Relaxed point defects in Sc2BeGeS6 (P21/c)

Each is one defect in a periodic cell, named by the atoms that it adds and removes. Nearby atoms may have rearranged, and its site needn't be the most stable one. Unless it was free, the lattice is the bulk crystal's, which may come from another functional.

Sn in place of one Sc atom (Be8Ge8S48Sc15Sn, charge +1), loosely relaxed in r2SCAN:
80
Lattice="-7.2662 0 9.9191 7.2733 0 9.9243 -7.2697 12.0998 -0.0026" pbc="T T T"
S -6.365 10.868 0.88
S -2.69 4.057 1.076
Be -0.931 3.617 2.37
Be -6.379 9.68 2.642
S -0.888 1.538 2.739
Sc -4.631 7.57 3.945
S -8.131 10.08 3.916
S -4.569 10.144 3.889
S -0.912 4.801 4.076
S -4.536 4.903 4.134
S -2.736 7.206 5.782
S -6.357 7.309 5.839
S 0.861 2.039 6.022
Sc -2.638 4.557 5.977
Sc -6.439 4.698 5.976
Sc 0.826 4.672 5.988
S -2.686 1.977 6.05
Ge -4.567 2.383 7.21
Ge 2.711 2.376 7.224
S -6.343 10.549 7.181
S -9.994 10.581 7.172
S -2.736 10.575 7.174
Be -0.885 2.462 7.316
Be -6.37 8.504 7.571
S -8.174 4.511 7.718
S -4.538 4.545 7.714
S -0.914 4.501 7.713
S 2.742 4.544 7.705
Ge -9.962 8.403 7.657
Ge -2.72 8.398 7.664
S -4.583 8.019 8.854
S -8.116 8.081 8.867
S -0.854 8.064 8.863
Sc -11.874 10.559 8.884
Sc -4.628 10.591 8.923
Sc -8.086 10.709 8.904
Sc -0.841 10.65 8.867
S -0.895 1.244 9.037
S -4.547 1.154 9.1
S 2.731 1.155 9.103
S -10.002 10.941 10.737
S -2.713 10.943 10.745
S -6.355 10.848 10.809
Sn -6.469 1.334 10.9
Sc -2.598 1.485 10.909
Sc 4.593 1.487 10.931
Sc 0.837 1.363 10.951
S -6.414 3.948 10.951
S 0.859 4.003 10.977
S -2.682 4.062 10.988
S -10 7.568 12.135
S -6.346 7.584 12.132
S -2.723 7.565 12.136
S 0.924 7.648 12.123
Ge -4.536 3.692 12.178
Ge 2.704 3.691 12.188
Be -0.883 3.596 12.278
Be -6.37 9.632 12.527
S -4.581 1.486 12.611
Ge -9.966 9.738 12.622
Ge -2.704 9.734 12.629
S -0.926 1.547 12.673
S 2.748 1.512 12.681
S -8.112 10.062 13.823
S -4.579 10.117 13.804
Sc -8.091 7.434 13.86
Sc -0.815 7.439 13.856
Sc -4.622 7.549 13.87
S -0.898 4.807 13.994
S -4.53 4.878 14.054
S -2.719 7.205 15.7
S -6.352 7.29 15.76
S 0.859 2.044 15.94
Sc -2.618 4.555 15.895
S -2.67 1.976 15.982
S -6.343 10.532 17.092
Be -0.859 2.483 17.234
Be -6.364 8.483 17.482
S -4.568 8.015 18.767
S -0.903 1.23 18.952

Sn in place of one Sc atom (Be8Ge8S48Sc15Sn, charge -1), relaxed in r2SCAN:
80
Lattice="-7.2662 0 9.9191 7.2733 0 9.9243 -7.2697 12.0998 -0.0026" pbc="T T T"
S -6.377 10.549 0.752
S -2.689 4.106 1.078
Be -0.928 3.633 2.405
Be -6.371 9.535 2.553
S -1.094 1.637 2.909
S -4.605 10.092 3.833
S -8.09 10.034 3.857
Sc -4.623 7.519 3.955
S -4.532 4.874 4.141
S -0.901 4.868 4.095
S -2.734 7.214 5.77
S -6.354 7.303 5.852
S -2.644 2.012 5.987
S 0.88 2.068 6.003
Sc -2.622 4.567 5.97
Sc -6.416 4.664 6.006
Sc 0.849 4.705 5.978
S -9.975 10.585 7.139
S -2.759 10.583 7.143
Ge -4.507 2.35 7.214
Ge 2.728 2.385 7.215
S -6.348 10.565 7.163
Be -0.873 2.472 7.288
Ge -9.955 8.425 7.65
Ge -2.726 8.421 7.65
Be -6.371 8.523 7.572
S -8.162 4.508 7.728
S -4.503 4.529 7.716
S -0.895 4.515 7.704
S 2.751 4.556 7.713
S -4.59 8.047 8.848
S -0.869 8.087 8.826
Sc -0.823 10.723 8.846
S -8.11 8.108 8.867
Sc -11.906 10.623 8.856
Sc -4.626 10.629 8.904
Sc -8.099 10.756 8.885
S -0.892 1.275 9.02
S -4.467 1.136 9.06
S 2.725 1.18 9.09
S -10.014 10.965 10.726
S -2.712 10.954 10.731
S -6.36 10.868 10.793
Sc 0.827 1.4 10.919
Sc -2.639 1.537 10.945
Sc 4.646 1.522 10.937
S 0.858 4.04 10.97
S -2.663 4.113 11.006
Sn -6.451 1.244 11.13
S -6.406 4.07 11.088
S -9.989 7.559 12.125
S -6.338 7.626 12.135
S -2.725 7.557 12.13
Ge -4.525 3.712 12.227
Ge 2.709 3.69 12.167
S 0.931 7.482 12.15
Be -0.881 3.609 12.264
Be -6.365 9.667 12.519
S 2.71 1.521 12.645
Ge -9.981 9.733 12.587
Ge -2.687 9.731 12.595
S -0.872 1.564 12.655
S -4.31 1.614 12.862
S -8.134 10.09 13.8
S -4.552 10.142 13.786
Sc -0.815 7.397 13.867
Sc -8.084 7.465 13.861
Sc -4.616 7.574 13.875
S -0.878 4.783 14.015
S -4.495 4.957 14.089
S -2.705 7.214 15.698
S -6.35 7.325 15.758
Sc -2.609 4.564 15.903
S -2.659 2.003 15.966
S 0.887 2.05 15.953
S -6.347 10.559 17.025
Be -0.868 2.458 17.269
Be -6.367 8.535 17.468
S -4.557 8.042 18.733
S -0.974 1.203 18.931

Sn in place of one Sc atom (Be8Ge8S48Sc15Sn, atomic moments summing to 0.7 μB), relaxed in r2SCAN:
80
Lattice="-7.2662 0 9.9191 7.2733 0 9.9243 -7.2697 12.0998 -0.0026" pbc="T T T"
S -6.368 10.75 0.828
S -2.685 4.079 1.087
Be -0.917 3.628 2.395
Be -6.37 9.615 2.593
S -0.973 1.578 2.822
Sc -4.623 7.546 3.945
S -8.11 10.056 3.884
S -4.583 10.118 3.86
S -0.901 4.835 4.093
S -4.528 4.893 4.142
S -2.729 7.218 5.776
S -6.352 7.311 5.842
S -2.653 2.004 6.018
S 0.873 2.062 6.016
Sc -2.623 4.572 5.981
Sc -6.423 4.686 5.995
Sc 0.844 4.697 5.991
S -9.981 10.592 7.148
Ge -4.53 2.37 7.209
Ge 2.722 2.389 7.223
S -6.342 10.564 7.166
S -2.744 10.587 7.153
Be -0.873 2.476 7.307
Be -6.368 8.521 7.566
S -8.163 4.513 7.728
S -4.515 4.54 7.718
S -0.899 4.518 7.718
S 2.754 4.559 7.716
Ge -9.961 8.426 7.651
Ge -2.717 8.42 7.656
S -4.583 8.039 8.846
S -0.854 8.087 8.843
S -8.112 8.1 8.859
Sc -11.889 10.606 8.868
Sc -4.623 10.615 8.908
Sc -8.09 10.738 8.888
Sc -0.828 10.701 8.855
S -0.886 1.266 9.031
S -4.482 1.142 9.065
S 2.729 1.172 9.099
S -2.712 10.947 10.736
S -10.001 10.952 10.729
S -6.355 10.858 10.797
Sc 0.834 1.38 10.942
Sc -2.616 1.51 10.924
Sc 4.622 1.501 10.931
Sn -6.467 1.319 10.998
S -6.412 4.037 11.031
S 0.861 4.019 10.983
S -2.672 4.087 11.011
S -9.991 7.562 12.125
S -6.34 7.603 12.129
S -2.72 7.558 12.128
S 0.931 7.571 12.128
Ge -4.533 3.701 12.209
Ge 2.71 3.689 12.185
Be -0.879 3.599 12.279
Be -6.365 9.648 12.517
Ge -9.971 9.735 12.603
Ge -2.694 9.73 12.609
S -4.461 1.536 12.728
S 2.736 1.515 12.67
S -0.901 1.552 12.671
S -8.118 10.077 13.807
S -4.565 10.127 13.791
Sc -0.81 7.419 13.857
Sc -8.084 7.451 13.857
Sc -4.615 7.56 13.868
S -0.882 4.798 14.008
S -4.506 4.914 14.078
S -2.709 7.216 15.698
S -6.347 7.315 15.757
S 0.878 2.051 15.945
Sc -2.607 4.569 15.904
S -2.667 1.998 15.97
S -6.342 10.557 17.053
Be -0.861 2.476 17.248
Be -6.363 8.521 17.471
S -4.564 8.039 18.748
S -0.95 1.219 18.934

Sn in place of one Sc atom (Be8Ge8S48Sc15Sn, charge +1), relaxed in HSE06:
80
Lattice="-7.2662 0 9.9191 7.2733 0 9.9243 -7.2697 12.0998 -0.0026" pbc="T T T"
S -6.363 10.873 0.877
S -2.692 4.052 1.096
Be -0.937 3.618 2.379
Be -6.375 9.676 2.64
S -0.905 1.547 2.749
S -8.13 10.072 3.898
S -4.57 10.136 3.877
Sc -4.634 7.571 3.951
S -0.911 4.806 4.081
S -4.534 4.904 4.141
S -2.732 7.205 5.774
S -6.358 7.306 5.836
S 0.861 2.043 6.043
Sc -2.633 4.554 5.972
Sc -6.444 4.694 5.97
Sc 0.821 4.667 5.988
S -2.687 1.981 6.068
Ge -4.566 2.385 7.221
Ge 2.713 2.377 7.235
S -6.343 10.548 7.182
S -9.991 10.578 7.18
S -2.739 10.573 7.184
Be -0.886 2.466 7.322
Ge -9.963 8.404 7.646
Be -6.371 8.509 7.562
S -8.176 4.512 7.707
S -4.537 4.545 7.696
S -0.916 4.5 7.709
S 2.741 4.543 7.692
Ge -2.719 8.4 7.651
S -4.584 8.024 8.832
S -8.116 8.085 8.846
S -0.854 8.064 8.841
Sc -11.877 10.554 8.882
Sc -4.635 10.584 8.924
Sc -0.837 10.644 8.868
Sc -8.081 10.704 8.903
S -0.89 1.241 9.035
S -4.537 1.151 9.107
S 2.73 1.152 9.105
S -10 10.939 10.731
S -2.715 10.941 10.738
S -6.356 10.85 10.808
Sn -6.473 1.344 10.905
Sc -2.584 1.489 10.905
Sc 4.588 1.491 10.929
Sc 0.834 1.366 10.952
S -6.417 3.952 10.981
S 0.859 3.994 10.998
S -2.679 4.058 11.008
S -10 7.569 12.149
S -6.344 7.587 12.136
S -2.724 7.567 12.148
S 0.926 7.651 12.129
Ge -4.534 3.693 12.189
Ge 2.704 3.688 12.203
Be -0.881 3.59 12.287
Be -6.369 9.629 12.52
S -4.564 1.491 12.599
Ge -9.968 9.736 12.613
Ge -2.704 9.733 12.618
S -0.922 1.548 12.674
S 2.745 1.515 12.678
S -8.112 10.056 13.804
S -4.579 10.113 13.785
Sc -8.086 7.438 13.86
Sc -0.812 7.441 13.858
Sc -4.627 7.555 13.874
S -0.901 4.81 13.995
S -4.534 4.88 14.059
S -2.721 7.203 15.694
S -6.352 7.285 15.757
Sc -2.617 4.551 15.89
S -2.669 1.98 15.999
S 0.859 2.051 15.955
S -6.343 10.529 17.095
Be -0.86 2.489 17.234
Be -6.364 8.487 17.474
S -4.57 8.016 18.745
S -0.911 1.226 18.949

Sn in place of one Sc atom (Be8Ge8S48Sc15Sn, atomic moments summing to 0.7 μB), relaxed in HSE06:
80
Lattice="-7.2662 0 9.9191 7.2733 0 9.9243 -7.2697 12.0998 -0.0026" pbc="T T T"
S -6.365 10.75 0.827
S -2.689 4.076 1.104
Be -0.924 3.63 2.401
Be -6.368 9.608 2.587
S -0.985 1.586 2.821
S -4.582 10.112 3.842
S -8.109 10.049 3.865
Sc -4.627 7.548 3.951
S -0.903 4.838 4.098
S -4.526 4.894 4.149
S -2.729 7.216 5.768
S -6.352 7.306 5.84
S -2.647 2.009 6.026
S 0.874 2.069 6.033
Sc -2.619 4.568 5.978
Sc -6.427 4.68 5.989
Sc 0.838 4.693 5.991
Ge -4.522 2.365 7.216
Ge 2.723 2.389 7.233
S -9.979 10.588 7.162
S -6.342 10.562 7.173
S -2.744 10.586 7.17
Be -0.874 2.48 7.312
Ge -9.959 8.424 7.64
Ge -2.717 8.421 7.643
Be -6.368 8.524 7.558
S -8.166 4.509 7.715
S -4.515 4.532 7.701
S -0.9 4.515 7.713
S 2.751 4.554 7.705
S -4.583 8.044 8.825
S -8.111 8.108 8.843
S -0.856 8.091 8.824
Sc -11.889 10.603 8.87
Sc -4.63 10.609 8.913
Sc -8.085 10.735 8.893
Sc -0.823 10.698 8.862
S -0.883 1.263 9.029
S -4.469 1.137 9.067
S 2.724 1.17 9.103
S -10.002 10.956 10.724
S -2.713 10.951 10.73
S -6.355 10.861 10.797
Sc 0.828 1.384 10.939
Sc -2.606 1.517 10.917
Sc 4.617 1.511 10.922
Sn -6.469 1.327 11
S 0.862 4.013 11
S -2.667 4.084 11.028
S -6.414 4.038 11.061
S -9.99 7.564 12.14
S -6.338 7.606 12.136
S -2.721 7.561 12.144
S 0.932 7.57 12.138
Ge -4.529 3.704 12.218
Ge 2.709 3.69 12.198
Be -0.878 3.595 12.286
Be -6.364 9.645 12.512
Ge -9.971 9.734 12.59
Ge -2.694 9.729 12.598
S -4.447 1.544 12.719
S 2.735 1.519 12.658
S -0.901 1.555 12.667
S -8.119 10.069 13.789
S -4.564 10.123 13.773
Sc -0.808 7.422 13.861
Sc -8.08 7.452 13.859
Sc -4.62 7.565 13.874
S -0.886 4.8 14.01
S -4.51 4.918 14.083
S -2.712 7.212 15.693
S -6.348 7.31 15.756
Sc -2.609 4.563 15.899
S -2.668 2.001 15.984
S 0.881 2.056 15.962
S -6.342 10.554 17.064
Be -0.864 2.477 17.248
Be -6.362 8.523 17.466
S -4.564 8.044 18.728
S -0.957 1.217 18.932

Sn in place of one Sc atom (Be8Ge8S48Sc15Sn, charge -1), relaxed in HSE06:
80
Lattice="-7.2662 0 9.9191 7.2733 0 9.9243 -7.2697 12.0998 -0.0026" pbc="T T T"
S -6.376 10.531 0.743
S -2.694 4.107 1.097
Be -0.931 3.635 2.412
Be -6.371 9.523 2.542
S -1.111 1.646 2.91
S -8.09 10.023 3.834
S -4.605 10.083 3.809
Sc -4.626 7.521 3.957
S -4.529 4.878 4.15
S -0.904 4.872 4.103
S -2.735 7.213 5.763
S -6.353 7.301 5.849
S -2.637 2.018 5.999
S 0.878 2.076 6.019
Sc -2.615 4.565 5.971
Sc -6.423 4.66 6.001
Sc 0.846 4.702 5.978
Ge -4.499 2.35 7.222
Ge 2.725 2.387 7.227
S -9.974 10.584 7.152
S -6.348 10.564 7.173
S -2.758 10.583 7.157
Be -0.873 2.477 7.296
Ge -9.956 8.427 7.638
Ge -2.727 8.423 7.636
Be -6.372 8.527 7.564
S -8.167 4.503 7.719
S -4.504 4.526 7.699
S -0.893 4.514 7.703
S 2.75 4.553 7.705
S -8.11 8.117 8.849
S -4.592 8.052 8.826
S -0.872 8.094 8.805
Sc -11.908 10.617 8.858
Sc -4.629 10.623 8.91
Sc -0.819 10.721 8.851
Sc -8.095 10.754 8.891
S -0.892 1.271 9.019
S -4.437 1.124 9.051
S 2.723 1.176 9.097
S -10.016 10.97 10.722
S -2.712 10.957 10.726
S -6.359 10.87 10.792
Sc 0.82 1.405 10.912
Sc -2.629 1.546 10.946
Sc 4.645 1.533 10.931
S 0.859 4.035 10.988
S -2.656 4.11 11.026
Sn -6.451 1.253 11.125
S -6.407 4.078 11.12
S -9.988 7.557 12.135
S -6.339 7.628 12.142
S -2.726 7.555 12.144
Ge -4.521 3.712 12.236
Ge 2.708 3.693 12.181
S 0.931 7.474 12.158
Be -0.879 3.604 12.273
Be -6.366 9.663 12.513
S 2.708 1.526 12.63
Ge -9.982 9.729 12.572
Ge -2.689 9.726 12.582
S -0.868 1.566 12.654
S -4.285 1.627 12.868
S -8.136 10.083 13.781
S -4.553 10.137 13.767
Sc -0.812 7.399 13.871
Sc -8.082 7.465 13.862
Sc -4.621 7.577 13.88
S -0.882 4.786 14.018
S -4.494 4.961 14.095
S -2.709 7.211 15.694
S -6.351 7.322 15.757
Sc -2.61 4.559 15.9
S -2.665 2.007 15.981
S 0.889 2.053 15.975
S -6.347 10.559 17.032
Be -0.875 2.459 17.271
Be -6.369 8.539 17.461
S -4.557 8.046 18.711
S -0.988 1.199 18.927
